Relaxed point defects in YNb2O5N (P1)

Each is one defect in a periodic cell, named by the atoms that it adds and removes. Nearby atoms may have rearranged, and its site needn't be the most stable one. Unless it was free, the lattice is the bulk crystal's, which may come from another functional.

One interstitial Y atom (N16Nb32O80Y17, charge +3), loosely relaxed in r2SCAN:
145
Lattice="-0.1206 -11.3003 0.0096 10.4336 -5.6861 0.0119 0.0152 0.0048 14.8895" pbc="T T T"
Y 5.099 -11.388 0.013
Y 7.651 -8.731 0.02
Y 10.404 -5.763 0.013
Y 10.339 -11.409 0.058
Y 5.227 -5.712 0.085
Y 2.468 -3.048 0.093
O 9.383 -15.239 1.217
O 1.54 -10.495 1.207
O 6.784 -10.509 1.213
O 4.164 -9.559 1.182
O 9.409 -9.582 1.209
O 1.605 -4.85 1.235
O 6.133 -13.185 1.279
O 3.553 -12.486 1.274
O 8.796 -12.534 1.252
O 0.953 -7.528 1.287
O 6.198 -7.53 1.311
O 8.863 -6.854 1.275
O 3.642 -6.82 1.287
O 6.892 -4.833 1.256
O 4.248 -3.919 1.273
O 0.988 -1.857 1.314
Nb 4.727 -8.299 2.418
Nb 9.963 -8.304 2.435
Nb 9.942 -13.974 2.452
Nb 4.705 -13.919 2.46
Nb 7.409 -11.775 2.491
Nb 2.16 -11.731 2.524
Nb 2.244 -6.1 2.528
Nb 7.499 -6.105 2.546
N 8.306 -13.505 3.534
O 5.681 -12.113 3.535
N 3.101 -7.861 3.52
N 8.35 -7.855 3.546
O 0.477 -6.452 3.516
N 3.164 -2.186 3.512
O 5.739 -6.458 3.553
O 0.555 -0.794 3.569
O 0.534 -3.642 3.723
N 3.101 -10.674 3.784
N 8.286 -10.673 3.777
O 0.489 -9.284 3.78
O 5.7 -9.281 3.793
N 8.392 -5.034 3.831
O 5.778 -3.63 3.811
N 3.103 -5.046 3.866
Nb 7.432 -14.575 4.849
Nb 2.233 -8.944 4.827
Nb 7.425 -8.922 4.829
Nb 2.237 -3.232 4.785
Nb 4.709 -11.121 4.922
Nb 9.891 -11.132 4.853
Nb 4.788 -5.451 4.911
Nb 10.01 -5.486 4.958
O 6.167 -10.366 6.035
O 0.945 -10.339 6.034
O 1.589 -7.615 6.035
O 6.222 -4.679 6.047
O 0.868 -4.604 5.983
O 8.828 -15.277 6.087
O 6.774 -13.286 6.085
O 4.125 -12.4 6.123
O 9.409 -12.385 6.121
O 3.615 -9.686 6.067
O 8.771 -9.701 6.072
O 6.817 -7.641 6.098
O 3.618 -3.978 6.075
O 1.548 -2.015 6.063
O 4.198 -6.683 6.173
O 9.4 -6.714 6.19
Y 2.335 -5.706 7.05
Y 2.302 -11.679 7.343
Y 7.648 -11.561 7.345
Y 5.175 -8.566 7.304
Y -0.006 -8.51 7.33
Y 5.226 -2.86 7.287
Y 10.277 -8.568 7.363
Y 7.598 -5.91 7.411
O 3.458 -2.196 8.525
O 8.819 -13.301 8.649
O 3.399 -8.459 8.577
O 8.491 -7.753 8.66
N 1.06 -6.747 8.699
N 6.623 -4.065 8.714
N 0.766 -1.256 8.698
O 8.928 -16.115 8.82
N 6.212 -12.676 8.844
O 9.074 -10.469 8.781
N 1.165 -9.893 8.791
N 6.425 -9.818 8.824
N 5.757 -6.765 8.832
N 1.241 -4.028 8.827
O 3.784 -4.906 8.91
O 3.782 -11.023 8.996
Nb 7.907 -14.49 9.728
Nb 0.202 -5.513 9.746
Nb -0.01 -11.278 9.771
Nb 7.877 -9.071 9.808
Y 3.162 -6.82 9.793
Nb 2.705 -3.326 9.757
Nb 5.562 -11.342 9.868
Nb 2.641 -9.713 9.882
Nb 5.658 -5.277 9.875
O 9.569 -14.956 11.032
O 1.734 -11.028 11.142
O 7.182 -10.866 11.1
O 9.655 -9.381 11.094
O 4.467 -9.273 11.094
O 1.952 -5.307 11.087
O 7.263 -5.148 11.109
O 4.529 -3.652 11.063
O 1.926 -8.153 11.202
O 7.104 -8.008 11.333
O 7.097 -13.66 11.355
O 4.489 -12.199 11.443
O 9.784 -12.198 11.355
O 9.774 -6.61 11.413
O 1.931 -2.415 11.367
O 4.494 -6.388 11.491
Nb 0.19 -8.35 12.259
Nb 5.375 -13.99 12.387
Nb 5.399 -8.304 12.378
Nb 0.198 -2.746 12.369
Nb 2.789 -11.94 12.516
Nb 8.095 -11.859 12.467
Nb 8.107 -6.208 12.453
Nb 2.829 -6.051 12.685
O 9.18 -13.315 13.502
O 6.57 -12.548 13.532
O 0.733 -9.594 13.537
O 1.345 -6.916 13.536
O 3.919 -13.309 13.595
O 3.321 -10.577 13.627
O 5.949 -9.574 13.612
O 9.221 -7.68 13.568
O 3.926 -7.559 13.576
O 6.618 -6.9 13.556
O 0.851 -4.021 13.577
O 6.072 -3.946 13.616
O 1.425 -1.319 13.588
O 8.614 -10.563 13.66
O 8.674 -4.932 13.652
O 3.476 -4.773 13.782
Y 7.661 -14.376 14.903
Y 2.401 -8.742 14.89

One interstitial Y atom (N16Nb32O80Y17, charge +2, atomic moments summing to 1 μB), loosely relaxed in r2SCAN:
145
Lattice="-0.1206 -11.3003 0.0096 10.4336 -5.6861 0.0119 0.0152 0.0048 14.8895" pbc="T T T"
Y 7.648 -8.732 0.013
Y 10.323 -11.412 0.053
Y 5.226 -5.711 0.076
Y 2.464 -3.049 0.078
O 9.378 -15.241 1.22
O 1.535 -10.503 1.207
O 6.776 -10.514 1.207
O 4.16 -9.559 1.179
O 9.403 -9.584 1.208
O 1.597 -4.852 1.23
O 6.131 -13.192 1.283
O 3.552 -12.492 1.279
O 8.793 -12.534 1.258
O 0.953 -7.535 1.291
O 6.198 -7.533 1.306
O 8.867 -6.854 1.276
O 3.646 -6.814 1.285
O 6.888 -4.835 1.254
O 4.241 -3.921 1.268
O 0.987 -1.868 1.313
Nb 4.727 -8.301 2.413
Nb 9.961 -8.31 2.436
Nb 9.941 -13.977 2.452
Nb 4.7 -13.924 2.456
Nb 7.403 -11.771 2.491
Nb 2.155 -11.74 2.524
Nb 2.243 -6.1 2.521
Nb 7.5 -6.106 2.543
N 8.303 -13.508 3.536
O 5.68 -12.117 3.535
N 3.097 -7.866 3.509
N 8.345 -7.861 3.537
O 0.479 -6.451 3.516
O 5.738 -6.458 3.544
N 3.164 -2.193 3.522
O 0.55 -0.8 3.57
O 0.532 -3.638 3.735
N 3.099 -10.684 3.776
N 8.297 -10.677 3.77
O 0.486 -9.288 3.778
O 5.701 -9.283 3.784
N 8.39 -5.039 3.832
O 5.781 -3.629 3.807
N 3.104 -5.047 3.859
Nb 2.237 -8.947 4.824
Nb 7.426 -8.93 4.827
Nb 2.239 -3.237 4.8
Nb 7.434 -14.575 4.853
Nb 4.704 -11.132 4.927
Nb 9.901 -11.133 4.859
Nb 4.792 -5.448 4.903
Nb 10.014 -5.484 4.961
O 6.183 -10.385 6.017
O 0.958 -10.348 6.028
O 3.638 -9.68 6.031
O 1.586 -7.621 6.027
O 6.228 -4.683 6.045
O 0.888 -4.623 5.99
O 8.838 -15.273 6.08
O 6.771 -13.293 6.095
O 4.121 -12.399 6.139
O 9.41 -12.388 6.117
O 8.785 -9.7 6.066
O 6.829 -7.644 6.085
O 4.213 -6.69 6.15
O 3.625 -3.987 6.08
O 1.56 -2.021 6.08
O 9.406 -6.715 6.188
Y 2.359 -5.74 7.073
Y 5.188 -8.585 7.309
Y 0.001 -8.519 7.343
Y 5.224 -2.868 7.3
Y 2.299 -11.668 7.383
Y 7.659 -11.567 7.36
Y 10.282 -8.57 7.374
Y 7.601 -5.913 7.419
O 3.406 -8.426 8.461
O 8.822 -13.288 8.633
O 3.464 -2.204 8.553
O 8.494 -7.754 8.654
N 1.055 -6.748 8.709
N 6.609 -4.082 8.716
N 0.743 -1.235 8.694
O 8.917 -16.088 8.81
O 9.092 -10.461 8.777
N 1.156 -9.871 8.787
N 6.465 -9.843 8.802
N 5.79 -6.788 8.833
N 1.248 -4.026 8.823
N 6.244 -12.715 8.874
O 3.778 -4.951 8.915
O 3.826 -10.989 8.966
Nb 7.875 -14.454 9.717
Nb 5.543 -11.35 9.846
Nb -0.006 -11.236 9.762
Nb 7.88 -9.069 9.808
Y 3.154 -6.909 9.821
Nb 0.211 -5.51 9.755
Nb 2.714 -3.36 9.769
Nb 2.645 -9.661 9.887
Nb 5.65 -5.303 9.875
O 9.536 -14.924 11.019
O 7.169 -10.851 11.105
O 9.656 -9.368 11.09
O 4.474 -9.226 11.066
O 1.96 -5.285 11.078
O 7.254 -5.145 11.114
O 4.536 -3.653 11.068
O 1.721 -11.008 11.168
O 1.91 -8.099 11.289
O 7.114 -8 11.337
O 7.091 -13.648 11.373
O 9.771 -12.182 11.362
O 9.776 -6.59 11.415
O 1.936 -2.417 11.362
O 4.506 -12.183 11.459
O 4.511 -6.383 11.5
Nb 0.178 -8.347 12.267
Nb 5.364 -13.985 12.398
Nb 5.403 -8.293 12.38
Nb 8.109 -6.2 12.445
Nb 0.199 -2.733 12.366
Nb 2.771 -11.932 12.484
Nb 8.08 -11.851 12.465
Nb 2.812 -6.066 12.678
O 9.177 -13.287 13.523
O 6.568 -12.547 13.547
O 3.923 -13.309 13.605
O 3.311 -10.577 13.631
O 0.708 -9.594 13.553
O 5.942 -9.573 13.609
O 9.221 -7.676 13.57
O 3.923 -7.564 13.578
O 1.337 -6.909 13.565
O 6.62 -6.901 13.558
O 0.84 -4.02 13.571
O 6.072 -3.947 13.625
O 1.424 -1.328 13.587
O 8.6 -10.553 13.662
O 8.667 -4.93 13.656
O 3.467 -4.783 13.772
Y 7.66 -14.371 14.899
Y 5.096 -11.387 14.887
Y 2.395 -8.757 14.876
Y 10.418 -5.764 14.894

One interstitial Nb atom (N16Nb33O80Y16, charge +5), loosely relaxed in r2SCAN:
145
Lattice="-0.1206 -11.3003 0.0096 10.4336 -5.6861 0.0119 0.0152 0.0048 14.8895" pbc="T T T"
Y 7.602 -14.392 0.021
Y 10.352 -11.431 0.031
Y 10.384 -5.782 0.03
Y 5.146 -5.728 0.037
Y 2.49 -3.083 0.011
Y 5.097 -11.442 0.068
Y 2.393 -8.755 0.063
Y 7.74 -8.772 0.11
O 9.347 -15.275 1.2
O 1.536 -10.527 1.222
O 4.18 -9.597 1.199
O 9.461 -9.64 1.24
O 1.634 -4.876 1.204
O 6.863 -4.887 1.21
O 4.237 -3.945 1.182
O 6.12 -13.222 1.276
O 3.544 -12.55 1.259
O 8.802 -12.563 1.255
O 6.803 -10.543 1.271
O 6.191 -7.567 1.278
O 0.932 -7.543 1.266
O 3.634 -6.877 1.271
O 8.864 -6.922 1.263
O 1.001 -1.9 1.261
Nb 9.926 -14.007 2.42
Nb 4.751 -8.33 2.43
Nb 4.801 -2.686 2.43
Nb 2.174 -11.785 2.507
Nb 7.445 -11.816 2.525
Nb 10.032 -8.349 2.453
Nb 2.252 -6.116 2.508
Nb 7.491 -6.14 2.507
N 8.308 -13.573 3.524
O 5.693 -12.181 3.523
N 3.112 -7.891 3.515
N 8.387 -7.905 3.522
O 0.521 -6.514 3.536
O 5.756 -6.501 3.538
N 3.18 -2.227 3.519
O 0.571 -0.871 3.54
N 3.106 -10.691 3.75
N 8.353 -10.743 3.816
O 0.46 -9.333 3.768
O 5.718 -9.302 3.833
N 8.404 -5.097 3.809
N 3.167 -5.035 3.775
O 0.548 -3.687 3.789
O 5.794 -3.691 3.777
Nb 7.419 -14.646 4.828
Nb 2.177 -8.968 4.781
Nb 7.51 -8.996 4.799
Nb 2.279 -3.285 4.835
Nb 4.703 -11.178 4.859
Nb 9.999 -11.184 4.899
Nb 10.03 -5.556 4.921
Nb 4.796 -5.45 4.868
O 0.92 -10.388 6.001
O 6.156 -10.409 6.031
O 1.013 -4.744 6.013
O 6.228 -4.708 6.045
O 8.775 -15.402 6.117
O 6.803 -13.342 6.062
O 9.445 -12.456 6.134
O 4.108 -12.431 6.069
O 3.534 -9.777 6.056
O 8.84 -9.771 6.104
O 1.641 -7.7 6.102
O 6.915 -7.699 6.083
O 4.213 -6.724 6.106
O 3.655 -4.037 6.057
O 1.606 -2.041 6.101
O 9.464 -6.778 6.195
Y 5.112 -8.587 6.939
Y 7.651 -11.634 7.268
Y -0.077 -8.554 7.265
Y 10.364 -8.617 7.317
Y 2.48 -5.878 7.331
Y 7.707 -5.867 7.337
Y 5.185 -2.828 7.264
Y 2.386 -11.596 7.374
O 3.483 -2.051 8.524
N 5.944 -12.321 8.611
O 8.731 -13.385 8.68
N 1.122 -9.902 8.678
O 3.683 -7.949 8.701
O 8.62 -7.84 8.71
N 5.927 -6.513 8.675
N 1.232 -4.231 8.707
O 3.835 -4.632 8.772
N 6.621 -3.873 8.786
O 9.037 -10.632 8.852
N 6.283 -9.418 8.931
N 1.116 -7.095 8.884
O 9.079 -4.964 8.918
N 0.98 -1.451 8.913
O 3.664 -10.527 8.982
Nb 2.494 -3.148 9.645
Nb 2.383 -9.05 9.726
Nb 0.143 -11.324 9.816
Nb 5.332 -11.173 9.825
Nb 8.116 -9.198 9.827
Nb 5.367 -7.876 9.812
Nb 0.329 -5.701 9.771
Nb 5.436 -4.932 9.816
Nb 8.038 -14.609 9.858
O 1.792 -10.761 11.049
O 7.094 -10.827 11.041
O 4.456 -3.572 11.034
O 9.657 -15.032 11.104
O 9.657 -9.364 11.134
O 1.866 -5.161 11.061
O 7.103 -5.1 11.127
O 4.435 -9.224 11.19
O 6.947 -8.013 11.204
O 4.55 -6.521 11.224
O 7.075 -13.627 11.295
O 9.701 -12.225 11.33
O 4.415 -12.159 11.355
O 1.876 -8.029 11.376
O 9.7 -6.567 11.368
O 1.901 -2.317 11.362
Nb 5.337 -13.925 12.405
Nb 2.751 -11.779 12.415
Nb 8.04 -11.821 12.395
Nb 0.15 -8.343 12.414
Nb 2.809 -6.163 12.363
Nb 8.057 -6.151 12.397
Nb 0.201 -2.678 12.422
Nb 5.375 -8.407 12.677
O 9.13 -13.295 13.529
O 3.881 -13.24 13.534
O 6.532 -12.544 13.493
O 9.173 -7.643 13.54
O 6.574 -6.955 13.497
O 1.343 -6.862 13.48
O 1.398 -1.213 13.506
O 8.619 -10.578 13.621
O 3.382 -10.512 13.593
O 0.725 -9.599 13.641
O 3.929 -7.599 13.595
O 3.424 -4.914 13.553
O 8.626 -4.919 13.616
O 0.797 -3.934 13.628
O 6.01 -3.928 13.582
O 6.06 -9.706 13.731

One interstitial Nb atom (N16Nb33O80Y16, charge +4, atomic moments summing to 0.9 μB), loosely relaxed in r2SCAN:
145
Lattice="-0.1206 -11.3003 0.0096 10.4336 -5.6861 0.0119 0.0152 0.0048 14.8895" pbc="T T T"
Y 10.354 -11.43 0.017
Y 10.391 -5.783 0.025
Y 5.136 -5.72 0.034
Y 5.095 -11.437 0.057
Y 7.736 -8.768 0.099
Y 2.389 -8.746 0.053
O 9.346 -15.271 1.202
O 1.536 -10.524 1.222
O 4.175 -9.591 1.197
O 9.456 -9.636 1.236
O 1.628 -4.874 1.206
O 6.858 -4.881 1.211
O 4.231 -3.939 1.184
O 6.118 -13.221 1.275
O 8.804 -12.557 1.256
O 3.547 -12.541 1.264
O 6.8 -10.542 1.261
O 6.19 -7.565 1.28
O 0.93 -7.543 1.269
O 3.629 -6.87 1.276
O 8.865 -6.915 1.262
O 1.001 -1.9 1.265
Nb 9.921 -14.003 2.423
Nb 4.745 -8.324 2.428
Nb 4.797 -2.681 2.431
Nb 2.17 -11.783 2.508
Nb 7.442 -11.811 2.521
Nb 10.026 -8.349 2.453
Nb 2.242 -6.115 2.513
Nb 7.489 -6.135 2.504
N 8.301 -13.571 3.523
O 5.689 -12.178 3.52
N 3.105 -7.892 3.517
N 8.38 -7.904 3.516
O 0.511 -6.51 3.54
O 5.751 -6.494 3.535
N 3.175 -2.228 3.521
O 0.564 -0.866 3.539
N 3.1 -10.693 3.752
N 8.351 -10.739 3.806
O 0.457 -9.329 3.769
O 5.716 -9.3 3.817
N 8.399 -5.094 3.807
N 3.163 -5.037 3.775
O 0.543 -3.681 3.79
O 5.789 -3.681 3.782
Nb 7.413 -14.638 4.837
Nb 2.174 -8.97 4.787
Nb 7.501 -8.992 4.796
Nb 2.274 -3.287 4.84
Nb 4.698 -11.185 4.862
Nb 9.988 -11.184 4.912
Nb 10.023 -5.552 4.923
Nb 4.79 -5.453 4.873
O 0.915 -10.389 6.002
O 6.157 -10.415 6.007
O 1.016 -4.755 6.011
O 6.232 -4.715 6.042
O 8.774 -15.398 6.117
O 6.802 -13.338 6.069
O 4.109 -12.438 6.072
O 9.426 -12.448 6.146
O 3.531 -9.784 6.059
O 8.843 -9.757 6.09
O 1.633 -7.704 6.104
O 6.903 -7.699 6.076
O 4.207 -6.729 6.102
O 3.658 -4.037 6.054
O 1.601 -2.047 6.104
O 9.46 -6.78 6.186
Y 5.107 -8.598 6.963
Y 7.636 -11.603 7.31
Y 10.357 -8.622 7.337
Y -0.081 -8.549 7.285
Y 5.191 -2.848 7.278
Y 2.383 -11.595 7.381
Y 2.48 -5.892 7.353
Y 7.708 -5.878 7.351
O 3.488 -2.052 8.516
N 5.957 -12.392 8.631
O 8.714 -13.39 8.684
N 1.143 -9.883 8.687
O 3.685 -7.955 8.688
O 8.636 -7.819 8.679
N 5.923 -6.531 8.671
N 1.254 -4.216 8.703
O 9.061 -10.615 8.825
O 3.84 -4.633 8.769
N 6.622 -3.912 8.792
N 6.287 -9.529 8.851
N 1.08 -7.063 8.871
O 9.095 -4.954 8.911
N 0.988 -1.436 8.917
O 3.666 -10.556 8.986
Nb 2.51 -3.149 9.648
Nb 2.423 -9.03 9.725
Nb 0.16 -11.306 9.819
Nb 5.345 -11.202 9.805
Nb 8.078 -9.14 9.83
Nb 5.468 -7.944 9.817
Nb 0.294 -5.669 9.764
Nb 5.431 -4.99 9.817
Nb 8.025 -14.619 9.857
O 7.096 -10.84 11.038
O 4.457 -3.581 11.033
O 9.653 -15.029 11.106
O 1.8 -10.76 11.06
O 9.688 -9.375 11.12
O 1.852 -5.144 11.064
O 7.11 -5.12 11.137
O 4.446 -9.223 11.18
O 4.518 -6.522 11.222
O 7.075 -13.638 11.305
O 9.703 -12.226 11.335
O 6.989 -8.034 11.263
O 4.42 -12.16 11.367
O 1.88 -8.019 11.366
O 9.714 -6.566 11.37
O 1.912 -2.315 11.366
Nb 2.813 -6.15 12.341
Nb 5.332 -13.931 12.396
Nb 2.754 -11.778 12.416
Nb 8.037 -11.819 12.391
Nb 0.154 -8.334 12.407
Nb 8.072 -6.151 12.411
Nb 0.202 -2.688 12.401
Nb 5.37 -8.38 12.67
O 9.136 -13.292 13.534
O 3.888 -13.24 13.543
O 6.535 -12.543 13.496
O 9.176 -7.644 13.538
O 1.348 -6.868 13.479
O 6.574 -6.932 13.514
O 1.406 -1.215 13.514
O 8.615 -10.574 13.619
O 3.378 -10.507 13.598
O 0.725 -9.595 13.637
O 3.929 -7.585 13.604
O 3.422 -4.905 13.553
O 8.638 -4.911 13.623
O 0.794 -3.932 13.631
O 6.013 -3.925 13.585
O 6.051 -9.689 13.722
Y 7.616 -14.382 14.905
Y 2.5 -3.077 14.891

O in place of one Y atom (N16Nb32O81Y15, charge +1), loosely relaxed in r2SCAN:
144
Lattice="-0.1206 -11.3003 0.0096 10.4336 -5.6861 0.0119 0.0152 0.0048 14.8895" pbc="T T T"
Y 5.103 -11.393 0.043
Y 10.336 -11.434 0.025
Y 2.411 -8.736 0.028
Y 7.655 -8.738 0.041
Y 5.163 -5.759 0.029
Y 7.626 -14.384 0.051
Y 10.375 -5.742 0.067
Y 2.502 -3.091 0.052
O 9.362 -15.246 1.218
O 1.545 -10.518 1.218
O 6.797 -10.525 1.24
O 4.177 -9.585 1.202
O 9.412 -9.618 1.189
O 1.601 -4.876 1.187
O 6.867 -4.895 1.215
O 4.242 -3.953 1.201
O 6.115 -13.21 1.279
O 3.553 -12.525 1.254
O 8.79 -12.542 1.267
O 6.159 -7.56 1.273
O 0.912 -7.548 1.259
O 3.608 -6.862 1.255
O 8.833 -6.898 1.272
O 0.976 -1.906 1.252
Nb 9.973 -8.358 2.441
Nb 4.788 -2.67 2.441
Nb 9.926 -13.983 2.474
Nb 2.169 -11.792 2.517
Nb 7.421 -11.788 2.537
Nb 4.699 -8.312 2.462
Nb 7.422 -6.169 2.532
Nb 2.207 -6.138 2.513
N 8.268 -13.579 3.527
O 5.668 -12.168 3.546
N 3.027 -7.932 3.461
N 8.321 -7.931 3.527
O 0.443 -6.505 3.524
O 5.682 -6.499 3.534
N 3.123 -2.273 3.476
O 0.526 -0.858 3.501
O 0.525 -3.669 3.739
N 3.073 -10.755 3.804
N 8.335 -10.754 3.826
O 0.435 -9.353 3.785
O 5.682 -9.334 3.803
N 3.064 -5.106 3.827
N 8.364 -5.093 3.787
O 5.776 -3.68 3.758
Nb 7.354 -14.657 4.817
Nb 4.701 -11.17 4.927
Nb 2.187 -8.969 4.867
Nb 7.416 -8.99 4.851
Nb 9.989 -5.546 4.87
Nb 2.294 -3.335 4.866
Nb 9.996 -11.159 4.963
Nb 4.682 -5.541 4.999
O 0.899 -10.447 6.02
O 6.151 -10.42 6.036
O 4.192 -6.908 6.038
O 6.23 -4.798 6.028
O 0.908 -4.594 6.029
O 3.779 -3.92 5.964
O 8.751 -15.419 6.069
O 6.792 -13.388 6.115
O 3.554 -9.752 6.108
O 8.777 -9.766 6.114
O 1.45 -7.797 6.054
O 6.819 -7.742 6.129
O 9.407 -6.795 6.11
O 1.662 -1.999 6.075
O 4.162 -12.426 6.162
O 9.437 -12.435 6.187
Y 10.349 -8.536 7.223
Y 10.275 -14.393 7.274
Y 2.401 -11.561 7.366
Y 7.648 -11.609 7.351
Y 5.051 -8.541 7.365
Y 7.661 -5.949 7.384
Y 5.228 -2.942 7.363
O 1.53 -5.836 8.161
O 8.746 -13.406 8.633
O 8.658 -7.79 8.601
N 0.873 -6.701 8.603
N 6.511 -9.783 8.733
N 6.017 -6.877 8.742
O 3.548 -1.967 8.671
O 9.042 -16.145 8.808
N 6.098 -12.578 8.776
O 3.88 -10.524 8.828
O 9.145 -10.545 8.832
N 1.25 -9.753 8.796
O 3.397 -7.796 8.756
N 6.615 -4.136 8.772
N 0.868 -1.261 8.758
O 3.923 -4.649 8.857
N 1.177 -3.675 8.968
Nb 7.846 -8.986 9.747
Nb 7.887 -14.617 9.757
Nb 0.169 -11.167 9.799
Nb 5.487 -11.231 9.79
Nb 2.744 -9.086 9.821
Nb 5.477 -5.525 9.785
Nb 2.931 -3.253 9.805
Nb 0.154 -4.99 10.079
O 7.168 -10.823 11.044
O 1.95 -5.199 10.989
O 9.597 -14.98 11.073
O 1.828 -10.862 11.113
O 4.438 -9.373 11.131
O 9.699 -9.324 11.14
O 7.148 -5.183 11.08
O 4.499 -3.644 11.152
O 7.101 -13.653 11.339
O 1.867 -7.982 11.272
O 7.118 -8.006 11.308
O 4.517 -12.167 11.375
O 9.787 -12.121 11.352
O 9.776 -6.553 11.371
O 4.556 -6.522 11.373
O 2.032 -2.331 11.391
Nb 0.169 -8.319 12.325
Nb 5.392 -13.981 12.417
Nb 2.856 -11.811 12.397
Nb 8.052 -11.835 12.416
Nb 5.404 -8.344 12.364
Nb 2.869 -6.188 12.407
Nb 8.075 -6.153 12.408
Nb 0.299 -2.509 12.488
O 9.157 -13.278 13.511
O 6.559 -12.532 13.525
O 3.942 -7.635 13.521
O 1.364 -6.872 13.49
O 6.614 -6.9 13.511
O 1.423 -1.198 13.544
O 3.919 -13.274 13.554
O 3.358 -10.553 13.642
O 8.602 -10.556 13.615
O 0.734 -9.563 13.581
O 5.986 -9.59 13.612
O 9.22 -7.615 13.579
O 3.404 -4.903 13.605
O 8.665 -4.9 13.62
O 6.065 -3.953 13.631
O 0.79 -3.908 13.58

O in place of one Y atom (N16Nb32O81Y15, charge -1), loosely relaxed in r2SCAN:
144
Lattice="-0.1206 -11.3003 0.0096 10.4336 -5.6861 0.0119 0.0152 0.0048 14.8895" pbc="T T T"
Y 7.617 -14.387 0.032
Y 5.115 -11.398 0.022
Y 10.346 -11.43 0.019
Y 2.42 -8.744 0.02
Y 7.678 -8.732 0.02
Y 5.18 -5.761 0.017
Y 10.39 -5.767 0.023
Y 2.486 -3.082 0.016
O 9.362 -15.247 1.205
O 1.543 -10.526 1.209
O 6.804 -10.524 1.239
O 4.186 -9.586 1.203
O 9.42 -9.615 1.188
O 1.608 -4.877 1.185
O 6.87 -4.892 1.208
O 4.239 -3.944 1.192
O 6.122 -13.21 1.287
O 3.567 -12.502 1.262
O 8.8 -12.529 1.278
O 0.919 -7.557 1.269
O 6.169 -7.565 1.264
O 3.619 -6.855 1.258
O 8.838 -6.895 1.253
O 0.984 -1.904 1.253
Nb 9.977 -8.349 2.436
Nb 4.774 -2.664 2.432
Nb 9.915 -13.988 2.465
Nb 2.169 -11.788 2.518
Nb 7.423 -11.783 2.542
Nb 4.706 -8.306 2.455
Nb 7.43 -6.167 2.525
Nb 2.202 -6.138 2.512
N 8.256 -13.582 3.528
N 3.029 -7.935 3.45
N 8.322 -7.923 3.52
O 0.433 -6.489 3.523
O 5.682 -6.489 3.52
N 3.104 -2.278 3.46
O 0.52 -0.851 3.5
O 5.667 -12.153 3.552
O 0.53 -3.664 3.715
N 3.072 -10.751 3.808
N 8.333 -10.748 3.835
O 0.438 -9.346 3.768
O 5.69 -9.315 3.809
N 3.063 -5.114 3.825
N 8.363 -5.09 3.776
O 5.764 -3.672 3.753
Nb 7.333 -14.646 4.827
Nb 4.705 -11.147 4.927
Nb 2.184 -8.951 4.87
Nb 7.436 -8.979 4.865
Nb 9.983 -5.543 4.877
Nb 2.281 -3.335 4.873
Nb 9.999 -11.146 4.981
Nb 4.685 -5.54 4.997
O 3.786 -3.911 5.945
O 0.894 -10.422 6.006
O 6.156 -10.398 6.047
O 1.417 -7.765 6.013
O 4.194 -6.918 6.021
O 6.232 -4.807 6.021
O 0.917 -4.574 6.02
O 8.73 -15.421 6.059
O 6.762 -13.387 6.119
O 4.162 -12.405 6.149
O 3.557 -9.722 6.11
O 8.799 -9.734 6.124
O 6.829 -7.724 6.127
O 9.411 -6.797 6.108
O 1.67 -1.985 6.058
O 9.394 -12.421 6.177
Y 10.253 -14.37 7.271
Y 10.402 -8.517 7.305
Y 7.627 -11.594 7.377
Y 2.397 -11.523 7.365
Y 5.076 -8.522 7.386
Y 7.672 -5.932 7.402
Y 5.174 -2.934 7.398
O 1.465 -6.12 8.372
O 8.628 -13.395 8.588
O 8.654 -7.79 8.625
O 3.457 -1.972 8.62
N 0.787 -1.03 8.603
N 0.592 -6.939 8.697
N 6.012 -6.831 8.702
O 9.019 -16.082 8.8
N 6.029 -12.547 8.765
O 9.142 -10.555 8.838
O 3.867 -10.513 8.837
N 6.523 -9.766 8.778
N 1.251 -9.618 8.809
O 3.468 -7.779 8.793
O 3.945 -4.644 8.819
N 6.591 -4.114 8.772
N 1.168 -3.679 9.044
Nb 7.86 -14.617 9.752
Nb 5.467 -11.211 9.815
Nb 0.176 -11.089 9.787
Nb 2.763 -9.064 9.832
Nb 7.942 -9.054 9.763
Nb 5.448 -5.515 9.773
Nb 2.838 -3.281 9.766
Nb 0.299 -5.221 9.926
O 9.593 -14.95 11.086
O 7.159 -10.854 11.07
O 1.88 -10.84 11.084
O 4.478 -9.369 11.141
O 9.759 -9.423 11.097
O 1.978 -5.184 11.067
O 7.157 -5.202 11.066
O 4.493 -3.657 11.164
O 7.095 -13.652 11.348
O 1.886 -7.967 11.308
O 7.172 -8.036 11.312
O 9.798 -6.559 11.344
O 4.506 -12.173 11.392
O 9.796 -12.141 11.408
O 4.575 -6.53 11.388
O 2.013 -2.307 11.399
Nb 0.173 -8.31 12.334
Nb 5.376 -13.984 12.398
Nb 2.813 -11.826 12.416
Nb 8.075 -11.838 12.423
Nb 5.448 -8.338 12.36
Nb 2.892 -6.199 12.435
Nb 8.111 -6.174 12.376
Nb 0.271 -2.621 12.371
O 6.587 -12.545 13.546
O 3.982 -7.642 13.542
O 9.241 -7.64 13.533
O 1.393 -6.888 13.531
O 6.644 -6.906 13.511
O 1.428 -1.225 13.541
O 3.934 -13.265 13.577
O 9.176 -13.286 13.552
O 8.61 -10.555 13.634
O 0.741 -9.575 13.581
O 6.003 -9.595 13.616
O 3.424 -4.911 13.635
O 8.675 -4.914 13.603
O 6.064 -3.952 13.628
O 0.81 -3.922 13.582
O 3.354 -10.557 13.652
